Relaxed point defects in GeAs2Te4 (R-3m)

Each is one defect in a periodic cell, named by the atoms that it adds and removes. Nearby atoms may have rearranged, and its site needn't be the most stable one. Unless it was free, the lattice is the bulk crystal's, which may come from another functional.

One As vacancy (As13Ge7Te28, charge +2, atomic moments summing to 0.6 μB), relaxed in r2SCAN+rVV10:
48
Lattice="-10.2349 3.5455 0 -2.047 10.6364 0 0 -4.7273 -13.2564" pbc="T T T"
Ge -4.109 2.364 -13.221
Ge -6.161 5.874 -13.241
Te -4.131 -0.034 -11.529
Te -10.157 3.483 -11.499
Te -6.15 3.551 -11.505
Te -2.045 3.602 -11.524
Te -8.201 0 -11.432
Te -8.189 7.084 -11.443
Te -4.093 7.067 -11.425
As -6.357 1.082 -9.765
As -4.09 4.998 -9.746
As -10.256 1.248 -9.562
As -8.172 4.75 -9.608
As -10.289 8.267 -9.577
As -6.271 8.293 -9.622
Te -2.18 1.254 -9.46
Te -8.136 2.362 -8.028
Te -6.103 5.938 -8.034
Te -2.051 5.895 -8.012
Te -8.205 9.466 -8.033
Te -2.038 -1.26 -7.921
Te -10.144 5.921 -7.93
Te -10.253 3.548 -5.261
Te -4.116 0.004 -5.189
Te -6.104 3.5 -5.244
Te -2.109 3.482 -5.21
Te -8.204 7.091 -5.227
Te -4.111 7.085 -5.246
Te -10.267 10.625 -5.236
As -2.05 8.311 -3.753
As -6.138 1.177 -3.664
As -8.149 4.745 -3.656
As -6.143 8.278 -3.655
As -2.041 1.185 -3.609
As -4.075 4.663 -3.642
As -10.23 8.248 -3.63
Te -10.207 5.914 -1.762
Te -8.182 2.364 -1.73
Te -4.062 2.37 -1.744
Te -6.122 5.886 -1.731
Te -2.016 5.921 -1.718
Te -8.178 9.444 -1.748
Te -4.1 9.441 -1.714
Ge -2.042 3.663 -0.111
Ge -2.113 10.609 -0.107
Ge -6.149 3.536 -0.044
Ge -8.16 7.151 -0.014
Ge -10.23 10.692 -0.043

One Ge vacancy (As14Ge6Te28), relaxed in r2SCAN+rVV10:
48
Lattice="-10.2349 3.5455 0 -2.047 10.6364 0 0 -4.7273 -13.2564" pbc="T T T"
Ge -6.18 -1.12 -13.203
Ge -8.203 2.396 -13.237
Ge -4.061 2.421 -13.163
Ge -10.205 5.875 -13.223
Ge -6.239 5.975 -13.197
Te -4.085 0.03 -11.559
Te -8.189 7.111 -11.56
Te -4.079 7.061 -11.574
Te -8.226 -0.031 -11.526
Te -10.215 3.517 -11.514
Te -6.151 3.549 -11.524
Te -2.003 3.427 -11.333
As -6.328 1.121 -9.784
As -2.078 1.295 -9.598
As -4.14 4.642 -9.642
As -8.267 4.703 -9.65
As -10.33 1.172 -9.54
As -6.155 8.239 -9.471
As -10.301 8.285 -9.544
Te -8.164 2.397 -8.06
Te -6.124 5.864 -8.054
Te -4.066 2.356 -8.049
Te -10.165 5.905 -7.989
Te -2.01 5.856 -8.002
Te -8.137 9.487 -8.038
Te -2.022 -1.297 -7.904
Te -4.089 7.065 -5.277
Te -10.217 10.754 -5.28
Te -4.081 0.056 -5.221
Te -10.185 3.603 -5.224
Te -6.085 3.587 -5.196
Te -8.127 7.133 -5.223
Te -1.998 3.455 -5.13
As -6.146 8.265 -3.76
As -6.139 1.22 -3.664
As -1.882 8.293 -3.75
As -8.105 4.685 -3.596
As -4.061 4.793 -3.577
As -1.979 1.224 -3.493
As -10.201 8.19 -3.496
Te -10.164 6.021 -1.857
Te -8.217 2.361 -1.824
Te -6.056 5.963 -1.758
Te -1.995 5.951 -1.781
Te -8.15 9.479 -1.777
Te -4.033 2.362 -1.748
Te -2.916 10.19 -0.57
Ge -2.074 3.55 -0.067

One Ge vacancy (As14Ge6Te28, charge +2), loosely relaxed in r2SCAN+rVV10:
48
Lattice="-10.2349 3.5455 0 -2.047 10.6364 0 0 -4.7273 -13.2564" pbc="T T T"
Ge -8.265 2.359 -13.236
Ge -4.184 2.262 -13.148
Ge -6.212 5.929 -13.146
Te -4.094 0.018 -11.551
Te -8.147 7.082 -11.558
Te -8.149 0.008 -11.466
Te -6.138 3.536 -11.517
Te -2.03 3.486 -11.451
Te -10.199 3.565 -11.525
Te -4.121 7.136 -11.533
As -6.285 1.096 -9.745
As -10.419 8.266 -9.652
As -10.242 1.186 -9.603
As -4.189 4.65 -9.629
As -8.292 4.7 -9.606
As -2.149 1.155 -9.474
As -6.222 8.235 -9.395
Te -2.029 5.921 -8.089
Te -8.129 2.368 -8.038
Te -4.063 2.401 -8.022
Te -10.2 5.919 -7.998
Te -6.114 5.886 -7.983
Te -8.142 9.47 -8.001
Te -1.976 -1.199 -7.935
Te -4.099 0.068 -5.301
Te -10.16 3.609 -5.343
Te -4.086 7.089 -5.294
Te -6.114 3.547 -5.183
Te -2.023 3.517 -5.192
Te -8.132 7.157 -5.237
Te -10.302 10.642 -5.189
As -2.009 1.267 -3.779
As -6.128 8.244 -3.787
As -1.973 8.261 -3.728
As -6.064 1.175 -3.608
As -8.143 4.666 -3.649
As -4.129 4.742 -3.541
As -10.254 8.321 -3.496
Te -8.143 2.365 -1.83
Te -4.036 2.368 -1.783
Te -10.211 5.935 -1.773
Te -6.075 5.945 -1.802
Te -2.005 5.971 -1.805
Te -8.143 9.451 -1.772
Te -2.452 10.409 -0.211
Ge -6.143 3.54 -0.029
Ge -2.039 3.556 -0.042
Ge -10.174 10.612 -0.017

One Ge vacancy (As14Ge6Te28, charge +1, atomic moments summing to 0.6 μB), loosely relaxed in r2SCAN+rVV10:
48
Lattice="-10.2349 3.5455 0 -2.047 10.6364 0 0 -4.7273 -13.2564" pbc="T T T"
Ge -6.167 -1.165 -13.25
Ge -4.138 2.284 -13.151
Ge -8.251 2.384 -13.247
Ge -10.186 5.879 -13.243
Ge -6.217 5.96 -13.169
Te -4.09 0.028 -11.56
Te -8.151 7.098 -11.569
Te -8.175 -0.006 -11.499
Te -10.206 3.546 -11.524
Te -6.143 3.534 -11.519
Te -4.11 7.115 -11.541
Te -2.022 3.431 -11.366
As -6.307 1.11 -9.771
As -10.302 1.174 -9.567
As -2.118 1.258 -9.551
As -4.181 4.645 -9.645
As -8.288 4.687 -9.631
As -10.364 8.28 -9.605
As -6.176 8.226 -9.38
Te -2.014 5.892 -8.055
Te -8.138 2.389 -8.049
Te -4.062 2.393 -8.038
Te -10.191 5.917 -8.003
Te -6.128 5.869 -7.999
Te -8.132 9.473 -8.004
Te -1.992 -1.274 -7.895
Te -4.105 0.064 -5.3
Te -10.178 3.604 -5.299
Te -4.087 7.066 -5.279
Te -6.098 3.573 -5.191
Te -8.136 7.146 -5.223
Te -10.268 10.707 -5.24
Te -2.006 3.482 -5.15
As -6.143 8.245 -3.776
As -6.113 1.18 -3.661
As -2.038 1.247 -3.69
As -1.929 8.288 -3.75
As -8.129 4.675 -3.629
As -4.108 4.778 -3.555
As -10.228 8.238 -3.465
Te -8.164 2.362 -1.833
Te -4.039 2.358 -1.765
Te -6.067 5.95 -1.793
Te -10.194 5.99 -1.828
Te -1.997 5.957 -1.791
Te -8.144 9.464 -1.78
Te -2.54 10.377 -0.303
Ge -2.064 3.559 -0.072

Te in place of one As atom (As13Ge7Te29, charge -1), relaxed in r2SCAN+rVV10:
49
Lattice="-10.2349 3.5455 0 -2.047 10.6364 0 0 -4.7273 -13.2564" pbc="T T T"
Ge -5.998 -1.098 -13.192
Ge -8.327 2.442 -13.227
Ge -2.049 5.78 -13.215
Ge -10.26 5.916 -13.209
Te -8.19 0.004 -11.552
Te -6.149 3.534 -11.589
Te -4.118 7.094 -11.557
Te -4.055 0.024 -11.484
Te -2.018 3.521 -11.537
Te -10.255 3.559 -11.533
Te -8.165 7.108 -11.538
As -8.143 4.769 -9.758
As -10.228 1.107 -9.697
As -6.234 1.248 -9.682
As -4.188 4.762 -9.744
As -6.141 8.271 -9.708
As -10.173 8.375 -9.739
Te -2.039 1.184 -8.453
Te -8.24 2.35 -8.102
Te -6.128 5.853 -8.128
Te -1.988 5.878 -8.125
Te -8.128 9.526 -8.094
Te -4.494 2.655 -7.965
Te -9.784 6.114 -8.001
Te -2.001 -1.657 -7.913
Te -4.149 0.025 -5.241
Te -10.252 3.536 -5.216
Te -2.058 3.516 -5.207
Te -8.133 7.117 -5.15
Te -10.28 10.634 -5.221
Te -6.241 3.546 -5.113
Te -4.137 7.012 -5.136
As -2.026 1.191 -3.671
As -6.153 1.132 -3.614
As -8.196 4.699 -3.568
As -10.227 8.179 -3.574
As -6.135 8.254 -3.577
As -1.949 8.287 -3.603
As -4.146 4.766 -3.546
Te -8.175 2.376 -1.751
Te -10.257 5.919 -1.772
Te -6.113 5.913 -1.765
Te -8.178 9.441 -1.766
Te -4.104 2.349 -1.745
Te -2.018 5.909 -1.737
Te -4.069 9.438 -1.731
Ge -6.122 10.639 -0.077
Ge -2.092 3.562 -0.027
Ge -4.072 7.1 -0.033

Te in place of one As atom (As31Ge16Te65, charge +1), relaxed in r2SCAN+rVV10:
112
Lattice="8.1879 -4.7273 -13.2564 0 9.4546 -13.2564 8.1879 4.7273 13.2564" pbc="T T T"
Te 8.175 4.736 -21.263
Te 8.206 2.359 -18.51
Te 6.162 5.898 -18.509
Te 10.25 5.901 -18.515
As 8.223 -0.025 -16.916
As 6.192 3.535 -16.897
As 10.255 3.535 -16.889
As 4.127 7.076 -16.913
As 8.226 7.057 -16.898
As 12.32 7.077 -16.917
Te 8.198 -2.368 -15.029
Te 6.149 1.176 -15.028
Te 10.245 1.178 -15.027
Te 4.1 4.725 -15.029
Te 8.195 4.724 -15.01
Te 12.293 4.723 -15.028
Te 2.055 8.272 -15.03
Te 6.148 8.274 -15.028
Te 10.246 8.272 -15.029
Te 14.34 8.27 -15.03
Ge 6.151 -1.185 -13.259
Ge 8.193 2.355 -13.258
Ge 2.052 5.917 -13.258
Ge 6.137 5.919 -13.255
Ge 10.249 5.914 -13.26
Ge 14.332 5.916 -13.253
Ge 4.093 9.449 -13.256
Ge 12.291 9.451 -13.257
Te 8.186 -0.001 -11.484
Te 6.079 3.518 -11.53
Te 10.29 3.514 -11.534
Te 4.087 7.095 -11.483
Te 12.282 7.094 -11.486
Te 8.18 7.161 -11.534
As 8.159 -2.358 -9.623
As 10.228 1.149 -9.588
As 6.097 1.156 -9.584
Te 8.169 4.748 -9.622
As 4.02 4.752 -9.577
As 12.314 4.757 -9.584
As 2.011 8.299 -9.619
As 6.088 8.334 -9.586
As 10.246 8.342 -9.58
As 14.315 8.302 -9.623
Te 6.117 -1.198 -8.001
Te 10.234 -1.203 -7.995
Te 4.064 2.36 -7.997
Te 12.287 2.36 -8
Te 2.011 5.919 -7.994
Te 14.345 5.921 -7.997
Te 4.067 9.486 -7.995
Te 8.182 9.482 -7.996
Te 12.285 9.489 -8
Te 8.179 2.236 -7.869
Te 6.014 5.983 -7.859
Te 10.339 5.982 -7.871
Te 4.111 -0.011 -5.269
Te 8.208 -0.019 -5.274
Te 12.308 -0.012 -5.273
Te 2.059 3.536 -5.27
Te 6.151 3.535 -5.301
Te 10.258 3.532 -5.298
Te 14.355 3.534 -5.272
Te 4.094 7.093 -5.27
Te 8.202 7.09 -5.301
Te 12.311 7.088 -5.275
Te 6.156 10.636 -5.269
Te 10.256 10.635 -5.27
As 2.08 1.161 -3.656
As 6.167 1.162 -3.667
As 10.283 1.157 -3.671
As 14.368 1.161 -3.654
As 4.117 4.701 -3.666
As 8.223 4.71 -3.715
As 12.33 4.703 -3.67
As 6.175 8.265 -3.666
As 10.269 8.267 -3.666
As 8.225 11.802 -3.655
Te 4.104 2.362 -1.773
Te 8.196 2.374 -1.79
Te 12.291 2.361 -1.772
Te 6.163 5.899 -1.79
Te 10.232 5.901 -1.79
Te 8.195 9.451 -1.775
Ge 0.006 0 -0.005
Ge 8.192 0.04 -0.047
Ge 2.048 3.543 0
Ge 6.148 3.546 -0.021
Ge 10.239 3.548 -0.013
Ge 4.135 7.07 -0.048
Ge 8.195 7.09 -0.019
Ge 12.253 7.074 -0.047
Te 2.04 1.183 1.769
Te 6.137 1.183 1.764
Te 10.229 1.183 1.758
Te 14.327 1.182 1.767
Te 4.091 4.73 1.761
Te 8.184 4.731 1.753
Te 12.279 4.734 1.76
Te 6.139 8.275 1.761
Te 10.233 8.279 1.763
Te 8.184 11.825 1.767
As 4.078 2.387 3.636
As 8.162 2.395 3.645
As 12.249 2.393 3.635
As 6.124 5.923 3.644
As 10.198 5.924 3.644
As 8.165 9.464 3.636
Te 10.22 3.557 5.249
Te 6.131 3.555 5.252
Te 8.178 7.097 5.252
Te 8.206 4.72 7.993

One interstitial As atom (As15Ge7Te28, charge +1), loosely relaxed in r2SCAN+rVV10:
50
Lattice="-10.2349 3.5455 0 -2.047 10.6364 0 0 -4.7273 -13.2564" pbc="T T T"
Ge -4.032 2.356 -13.248
Te -8.107 6.957 -11.596
Te -4.076 6.997 -11.578
Te -8.19 -0.007 -11.511
Te -4.101 -0.031 -11.517
Te -10.287 3.502 -11.526
Te -6.222 3.501 -11.49
Te -2.04 3.54 -11.429
As -9.839 8.474 -9.837
As -2.078 1.227 -9.655
As -10.284 1.252 -9.676
As -6.085 1.285 -9.7
As -8.167 4.706 -9.708
As -4.202 4.722 -9.721
As -6.008 8.269 -9.746
Te -7.934 9.448 -8.168
Te -2.072 -1.242 -8.069
Te -8.168 2.302 -8.07
Te -6.221 5.853 -8.106
Te -4.086 2.363 -8.044
Te -10.296 5.586 -7.903
Te -2.593 6.149 -7.911
As -10.688 8.299 -7.465
Te -4.125 -0.067 -5.206
Te -10.313 3.433 -5.182
Te -6.203 3.509 -5.23
Te -2.144 3.495 -5.164
Te -8.245 7.018 -5.174
Te -10.272 10.612 -5.205
Te -4.244 7.073 -5.13
As -2.082 1.124 -3.596
As -6.109 1.215 -3.636
As -8.17 4.711 -3.628
As -4.117 4.751 -3.61
As -10.214 8.253 -3.602
As -6.129 8.292 -3.578
As -2.02 8.279 -3.583
Te -4.101 2.302 -1.757
Te -10.255 5.849 -1.753
Te -4.073 9.382 -1.752
Te -8.181 2.306 -1.737
Te -6.173 5.886 -1.707
Te -2.094 5.85 -1.713
Te -8.254 9.411 -1.732
Ge -8.257 7.133 -0.094
Ge -6.085 10.681 -0.085
Ge -2.037 3.545 -0.025
Ge -6.128 3.556 -0.006
Ge -10.258 10.638 -0.027
Ge -12.259 14.158 -0.018

One interstitial Ge atom (As14Ge8Te28), relaxed in r2SCAN+rVV10:
50
Lattice="-10.2349 3.5455 0 -2.047 10.6364 0 0 -4.7273 -13.2564" pbc="T T T"
Ge -4.035 2.378 -13.246
Ge -6.156 5.955 -13.168
Te -8.248 0.013 -11.622
Te -6.24 3.478 -11.56
Te -10.319 3.599 -11.617
Te -4.093 7.009 -11.554
Te -8.194 7.11 -11.628
Te -4.149 -0.041 -11.505
Te -2.077 3.538 -11.5
As -6.03 1.148 -9.771
As -1.988 1.198 -9.767
As -4.242 4.577 -9.714
As -8.247 4.861 -9.671
As -6.004 8.263 -9.737
As -10.069 1.385 -9.487
As -9.939 8.42 -9.422
Te -4.208 2.252 -8.162
Te -6.262 5.895 -8.161
Te -8.175 2.617 -8.075
Te -10.256 5.952 -8.058
Te -1.996 -1.242 -8.046
Te -7.917 9.388 -8.003
Ge -11.164 10.147 -8.04
Te -3.063 5.417 -7.416
Te -10.391 10.574 -5.386
Te -2.098 3.324 -5.158
Te -10.346 3.541 -5.219
Te -6.187 3.528 -5.225
Te -8.23 7.082 -5.204
Te -4.088 -0.036 -5.138
Te -4.343 7.151 -5.088
As -10.166 8.236 -3.66
As -2.175 8.312 -3.658
As -8.073 4.708 -3.647
As -4.057 4.672 -3.577
As -5.964 1.18 -3.548
As -1.93 1.169 -3.547
As -6.126 8.316 -3.462
Te -4.148 2.336 -1.778
Te -8.226 2.353 -1.792
Te -2.135 5.844 -1.762
Te -10.257 5.898 -1.752
Te -6.185 5.911 -1.775
Te -8.318 9.491 -1.771
Te -4.104 9.36 -1.712
Ge -10.286 10.622 -0.083
Ge -10.166 3.533 -0.018
Ge -6.24 3.536 -0.036
Ge -1.976 3.518 -0.043
Ge -8.167 7.045 -0.038

One interstitial Ge atom (As14Ge8Te28, charge -2), relaxed in r2SCAN+rVV10:
50
Lattice="-10.2349 3.5455 0 -2.047 10.6364 0 0 -4.7273 -13.2564" pbc="T T T"
Ge -0.072 -4.65 -13.245
Ge -1.988 -1.129 -13.235
Ge -4.036 2.293 -13.171
Te -8.197 0.085 -11.668
Te -6.033 3.611 -11.727
Te -8.148 7.149 -11.678
Te -4.127 -0.027 -11.631
Te -1.886 3.484 -11.58
Te -4.076 7.112 -11.562
Te -10.167 3.577 -11.54
As -2.101 1.128 -9.848
As -10.357 1.23 -9.814
As -6.223 1.485 -9.808
As -3.801 4.667 -9.79
As -7.696 4.845 -9.478
As -10.055 8.644 -9.465
As -6.559 8.124 -8.791
Te -4.067 2.389 -8.275
Te -8.138 2.445 -8.169
Ge -8.756 6.749 -8.158
Te -2.202 -1.215 -8.146
Te -1.951 5.879 -8.052
Te -6.305 -0.555 -7.973
Te -5.672 5.636 -8.002
Te -10.863 5.246 -7.635
Te -8.303 7.079 -5.295
Te -4.101 -0.006 -5.243
Te -6.131 3.496 -5.221
Te -2.143 3.567 -5.218
Te -4.055 7.101 -5.238
Te -10.333 10.636 -5.166
Te -10.191 3.331 -5.113
As -4.038 4.76 -3.654
As -2.011 1.065 -3.565
As -6.102 1.215 -3.619
As -8.138 4.696 -3.647
As -10.369 8.268 -3.614
As -6.04 8.26 -3.645
As -1.939 8.259 -3.475
Te -8.143 2.348 -1.81
Te -4.05 2.393 -1.828
Te -10.236 5.848 -1.809
Te -2.011 5.835 -1.774
Te -6.158 5.949 -1.824
Te -8.162 9.459 -1.834
Te -4.1 9.457 -1.829
Ge -8.176 7.066 -0.126
Ge -6.242 10.726 -0.142
Ge -6.129 3.542 -0.047
Ge -10.076 10.677 -0.04

One interstitial Ge atom (As14Ge8Te28, charge -4), loosely relaxed in r2SCAN+rVV10:
50
Lattice="-10.2349 3.5455 0 -2.047 10.6364 0 0 -4.7273 -13.2564" pbc="T T T"
Te -10.135 3.618 -11.758
Te -2.012 3.704 -11.773
Te -8.082 -0.014 -11.671
Te -4.07 0.086 -11.74
Te -4.096 7.068 -11.618
Te -6.106 3.479 -11.535
Te -8.136 7.155 -11.527
As -10.132 1.323 -9.926
As -6.1 1.214 -9.666
As -8.074 4.708 -9.72
Ge -1.923 -0.796 -9.556
As -4.09 4.831 -9.558
As -10.223 8.431 -9.644
As -2.016 1.674 -9.505
As -6.021 8.354 -9.044
Te -8.242 2.337 -8.2
Te -2.153 6.022 -8.155
Te -10.296 6.04 -7.994
Te -4.135 2.152 -7.853
Te -6.23 5.617 -7.948
Te -8.415 9.472 -7.892
Te -2.345 -1.586 -7.096
Te -8.129 7.032 -5.356
Te -4.28 0.002 -5.272
Te -6.127 3.41 -5.278
Te -10.212 3.558 -5.302
Te -2.047 3.571 -5.321
Te -10.335 10.674 -5.25
Te -4.125 6.788 -5.08
As -1.914 1.147 -3.665
As -6.201 1.158 -3.731
As -10.26 8.225 -3.666
As -8.107 4.692 -3.641
As -6.223 8.205 -3.631
As -2.02 8.241 -3.558
As -4.024 4.591 -3.543
Te -8.235 2.391 -1.86
Te -6.131 5.837 -1.853
Te -10.226 5.955 -1.932
Te -8.201 9.413 -1.852
Te -4.141 9.505 -1.873
Te -2.018 5.896 -1.833
Te -4.093 2.226 -1.716
Ge -0.069 0.016 -0.118
Ge -2.057 3.46 -0.095
Ge -8.138 7.072 -0.088
Ge -4.063 7.062 -0.075
Ge -6.188 10.605 -0.063
Ge -6.086 3.569 -0.048
Ge -10.179 10.797 0

One interstitial Ge atom (As14Ge8Te28, charge -3, atomic moments summing to 0.6 μB), relaxed in r2SCAN+rVV10:
50
Lattice="-10.2349 3.5455 0 -2.047 10.6364 0 0 -4.7273 -13.2564" pbc="T T T"
Ge -1.987 -1.122 -13.227
Ge -4.045 2.304 -13.194
Te -8.2 0.092 -11.687
Te -6.022 3.633 -11.743
Te -8.122 7.152 -11.694
Te -4.139 -0.024 -11.648
Te -1.886 3.48 -11.575
Te -4.072 7.119 -11.567
Te -10.169 3.562 -11.539
As -2.159 1.111 -9.818
As -10.368 1.236 -9.8
As -6.255 1.498 -9.833
As -3.816 4.678 -9.813
As -7.729 4.886 -9.486
As -10.054 8.612 -9.488
As -6.569 8.112 -8.746
Te -4.083 2.394 -8.284
Te -8.148 2.471 -8.181
Te -2.229 -1.232 -8.104
Te -1.939 5.858 -8.059
Ge -8.787 6.769 -8.12
Te -6.307 -0.542 -8.013
Te -5.677 5.606 -8.007
Te -10.849 5.192 -7.669
Te -8.246 7.071 -5.273
Te -4.092 -0.007 -5.245
Te -6.139 3.504 -5.208
Te -2.125 3.56 -5.239
Te -4.06 7.1 -5.231
Te -10.189 3.34 -5.093
Te -10.315 10.646 -5.15
As -2.008 1.061 -3.586
As -6.094 1.213 -3.605
As -8.127 4.689 -3.609
As -4.024 4.752 -3.649
As -6.082 8.237 -3.635
As -10.326 8.274 -3.628
As -1.952 8.262 -3.456
Te -8.159 9.466 -1.856
Te -8.133 2.335 -1.79
Te -4.045 2.394 -1.835
Te -1.989 5.836 -1.773
Te -10.229 5.867 -1.811
Te -6.13 5.954 -1.821
Te -4.072 9.46 -1.817
Ge -6.135 3.562 -0.058
Ge -8.181 7.068 -0.114
Ge -6.223 10.723 -0.149
Ge -0.09 0.074 -0.024
Ge -10.078 10.672 -0.015

One interstitial Ge atom (As14Ge8Te28, charge -1, atomic moments summing to 0.6 μB), loosely relaxed in r2SCAN+rVV10:
50
Lattice="-10.2349 3.5455 0 -2.047 10.6364 0 0 -4.7273 -13.2564" pbc="T T T"
Ge -4.05 2.386 -13.23
Ge -6.159 5.945 -13.195
Te -8.16 7.12 -11.65
Te -8.208 0 -11.618
Te -6.218 3.507 -11.564
Te -10.298 3.619 -11.64
Te -4.116 -0.033 -11.511
Te -2.059 3.537 -11.469
Te -4.062 7.006 -11.521
As -6.092 1.157 -9.738
As -2.03 1.18 -9.711
As -4.237 4.585 -9.684
As -8.236 4.865 -9.707
As -6.009 8.258 -9.717
As -10.11 1.348 -9.599
As -10.033 8.35 -9.557
Te -6.237 5.895 -8.162
Te -1.968 -1.254 -8.053
Te -4.2 2.22 -8.115
Te -8.179 2.567 -8.147
Te -10.225 5.958 -8.061
Te -8.013 9.389 -8.08
Ge -11.071 10.179 -8.114
Te -2.971 5.464 -7.422
Te -4.119 -0.027 -5.164
Te -2.095 3.35 -5.155
Te -10.309 3.542 -5.207
Te -6.207 3.52 -5.232
Te -8.219 7.121 -5.206
Te -10.339 10.581 -5.195
Te -4.296 7.157 -5.097
As -6.106 1.127 -3.555
As -8.11 4.714 -3.64
As -4.099 4.668 -3.596
As -10.212 8.247 -3.604
As -2.119 8.293 -3.6
As -1.988 1.162 -3.542
As -6.141 8.31 -3.498
Te -4.115 2.334 -1.769
Te -8.204 2.377 -1.805
Te -6.169 5.921 -1.774
Te -2.121 5.861 -1.761
Te -10.256 5.867 -1.731
Te -4.1 9.384 -1.689
Te -8.273 9.492 -1.744
Ge -6.19 3.547 -0.053
Ge -2.026 3.52 -0.055
Ge -10.285 10.618 -0.053
Ge -8.2 7.061 -0.018
Ge -12.256 14.166 0

One interstitial Ge atom (As14Ge8Te28, charge +1, atomic moments summing to 0.6 μB), loosely relaxed in r2SCAN+rVV10:
50
Lattice="-10.2349 3.5455 0 -2.047 10.6364 0 0 -4.7273 -13.2564" pbc="T T T"
Ge -12.23 9.427 -13.252
Ge -4.048 2.361 -13.222
Ge -6.132 5.925 -13.21
Te -8.238 0.024 -11.612
Te -10.316 3.606 -11.592
Te -8.198 7.124 -11.613
Te -4.143 -0.025 -11.514
Te -6.231 3.509 -11.539
Te -2.079 3.538 -11.492
Te -4.088 7.021 -11.531
As -6.07 1.17 -9.758
As -2.028 1.207 -9.729
As -4.258 4.618 -9.728
As -8.222 4.847 -9.691
As -6.012 8.26 -9.713
As -10.129 1.411 -9.579
As -9.961 8.359 -9.506
Te -4.204 2.235 -8.133
Te -8.18 2.577 -8.107
Te -10.249 5.947 -8.069
Te -6.259 5.903 -8.131
Ge -11.137 10.175 -8.088
Te -2.004 -1.218 -8.044
Te -7.956 9.396 -8.041
Te -2.967 5.375 -7.372
Te -10.373 10.569 -5.341
Te -4.111 -0.017 -5.158
Te -10.319 3.533 -5.212
Te -6.199 3.528 -5.224
Te -8.226 7.08 -5.208
Te -2.108 3.321 -5.118
Te -4.297 7.152 -5.111
As -10.188 8.213 -3.65
As -2.118 8.273 -3.683
As -5.992 1.197 -3.566
As -8.087 4.73 -3.64
As -4.073 4.667 -3.577
As -1.945 1.107 -3.539
As -6.139 8.318 -3.503
Te -4.14 2.344 -1.773
Te -8.218 2.361 -1.767
Te -6.18 5.91 -1.76
Te -2.12 5.856 -1.752
Te -8.282 9.48 -1.76
Te -10.259 5.88 -1.743
Te -4.114 9.364 -1.708
Ge -8.199 7.056 -0.052
Ge -10.269 10.655 -0.077
Ge -1.993 3.53 -0.032
Ge -6.211 3.552 -0.041

One interstitial Ge atom (As14Ge8Te28, charge +3, atomic moments summing to 0.6 μB), relaxed in r2SCAN+rVV10:
50
Lattice="-10.2349 3.5455 0 -2.047 10.6364 0 0 -4.7273 -13.2564" pbc="T T T"
Ge -10.137 -1.149 -13.25
Ge -10.151 5.793 -13.253
Ge -4.178 2.414 -13.247
Te -8.181 0.004 -11.514
Te -4.154 -0.013 -11.537
Te -10.272 3.506 -11.505
Te -2.035 3.511 -11.497
Te -6.159 3.599 -11.512
Te -8.221 7.08 -11.531
Te -4.097 7.073 -11.492
As -2.252 1.038 -9.812
As -6.164 1.454 -9.764
As -3.844 4.664 -9.766
As -6.058 8.229 -9.765
As -10.233 8.385 -9.775
As -8.325 4.697 -9.739
As -10.251 1.174 -9.605
Te -2.057 -1.199 -8.088
Te -4.062 2.349 -8.103
Te -8.181 2.392 -8.089
Te -10.307 5.855 -8.122
Te -6.076 5.856 -8.143
Te -1.996 5.908 -8.065
Te -8.155 9.568 -8.145
Ge -8.182 7.113 -7.195
Te -4.081 -0.017 -5.21
Te -10.237 3.508 -5.201
Te -6.172 3.504 -5.219
Te -2.101 3.563 -5.2
Te -4.109 7.112 -5.233
Te -10.282 10.634 -5.221
Te -8.244 7.051 -4.658
As -6.057 1.132 -3.676
As -4.099 4.751 -3.66
As -2.006 8.251 -3.66
As -1.994 1.209 -3.631
As -8.159 4.442 -3.514
As -10.444 8.403 -3.506
As -5.879 8.352 -3.511
Te -4.095 2.379 -1.767
Te -8.205 2.277 -1.699
Te -10.234 5.9 -1.709
Te -6.124 5.902 -1.693
Te -2.111 5.912 -1.725
Te -8.184 9.462 -1.711
Te -4.055 9.498 -1.721
Ge -6.176 3.517 -0.061
Ge -2.062 3.521 -0.066
Ge -6.122 10.735 -0.104
Ge -8.174 7.115 -0.041
